Relaxed surfaces of Zr2TiC3 (P-3m1)

Miller indices refer to the conventional cell with roughly a = 3.3 Å, c = 7.9 Å. A slab's termination, or an adsorbate's site, needn't be the most stable one. Unless it was free, the lattice is the bulk crystal's, which may come from another functional.

A (11-22) slab (15 C, 5 Ti and 10 Zr atoms), relaxed in RPBE:
30
Lattice="5.6651 0 0 0 8.6162 0 0 0 22.1016" pbc="T T F"
Zr 1.707 2.393 7.58
C 4.46 7.019 7.815
C 0.011 3.508 8.005
Ti 2.754 7.876 8.331
C 1.024 0.619 8.509
Zr 3.886 5.036 8.513
Zr 4.74 1.798 9.102
C 1.935 6.283 9.136
C 2.826 3.067 9.379
Ti 5.595 7.369 9.513
Zr 0.976 4.39 9.969
C 3.761 8.535 10.091
C 4.738 5.591 10.471
Zr 1.872 1.159 10.578
C 0 2.446 11.051
Ti 2.833 6.754 11.051
Zr 3.793 3.733 11.524
C 0.927 7.917 11.63
C 1.904 4.972 12.011
Zr 4.689 0.502 12.133
Ti 0.07 6.139 12.588
C 2.839 1.825 12.723
Zr 0.925 3.093 12.999
C 3.73 7.225 12.966
C 4.641 4.272 13.592
Zr 1.779 8.472 13.588
Ti 2.911 5.632 13.771
C 5.654 1.383 14.096
C 1.205 6.489 14.286
Zr 3.958 2.498 14.521

A (11-22) slab with H added as an adsorbate (15 C, 1 H, 5 Ti and 10 Zr atoms), relaxed in RPBE with the first 16 atoms held:
31
Lattice="5.6651 0 0 0 8.6162 0 0 0 22.1016" pbc="T T F"
Zr 1.707 2.393 6.33
C 4.46 7.019 6.565
C 0.011 3.508 6.755
Ti 2.754 7.876 7.081
C 1.024 0.619 7.259
Zr 3.886 5.036 7.263
Zr 4.74 1.798 7.852
C 1.935 6.283 7.886
C 2.826 3.067 8.129
Ti 5.595 7.369 8.263
Zr 0.976 4.39 8.719
C 3.761 8.535 8.841
C 4.738 5.591 9.221
Zr 1.872 1.159 9.328
C 0 2.446 9.801
Ti 2.833 6.754 9.801
Zr 3.779 3.716 10.259
C 0.934 7.907 10.394
C 1.892 4.979 10.766
Zr 4.692 0.512 10.877
Ti 5.662 6.132 11.264
C 2.845 1.816 11.476
Zr 0.915 3.108 11.741
C 3.757 7.217 11.71
C 4.65 4.292 12.337
Zr 1.775 8.493 12.332
Ti 2.891 5.619 12.493
C 0.006 1.375 12.846
Zr 3.967 2.505 13.261
C 1.271 6.461 13.267
H 0.487 6.61 14.031

A (11-22) slab with H added as an adsorbate (15 C, 1 H, 5 Ti and 10 Zr atoms), relaxed in RPBE with the first 16 atoms held:
31
Lattice="5.6651 0 0 0 8.6162 0 0 0 22.1016" pbc="T T F"
Zr 1.707 2.393 6.33
C 4.46 7.019 6.565
C 0.011 3.508 6.755
Ti 2.754 7.876 7.081
C 1.024 0.619 7.259
Zr 3.886 5.036 7.263
Zr 4.74 1.798 7.852
C 1.935 6.283 7.886
C 2.826 3.067 8.129
Ti 5.595 7.369 8.263
Zr 0.976 4.39 8.719
C 3.761 8.535 8.841
C 4.738 5.591 9.221
Zr 1.872 1.159 9.328
C 0 2.446 9.801
Ti 2.833 6.754 9.801
Zr 3.796 3.718 10.321
C 0.99 7.915 10.424
C 1.77 4.966 10.641
Zr 4.743 0.523 10.864
Ti 5.621 6.128 11.064
C 2.876 1.807 11.528
C 3.935 7.232 11.742
Zr 0.942 3.093 11.773
C 1.882 5.373 11.964
C 4.745 4.325 12.416
Zr 1.865 8.535 12.363
C 0.079 1.353 12.882
Ti 3.421 5.865 13.02
Zr 4.037 2.495 13.311
H 2.534 7.36 14.028
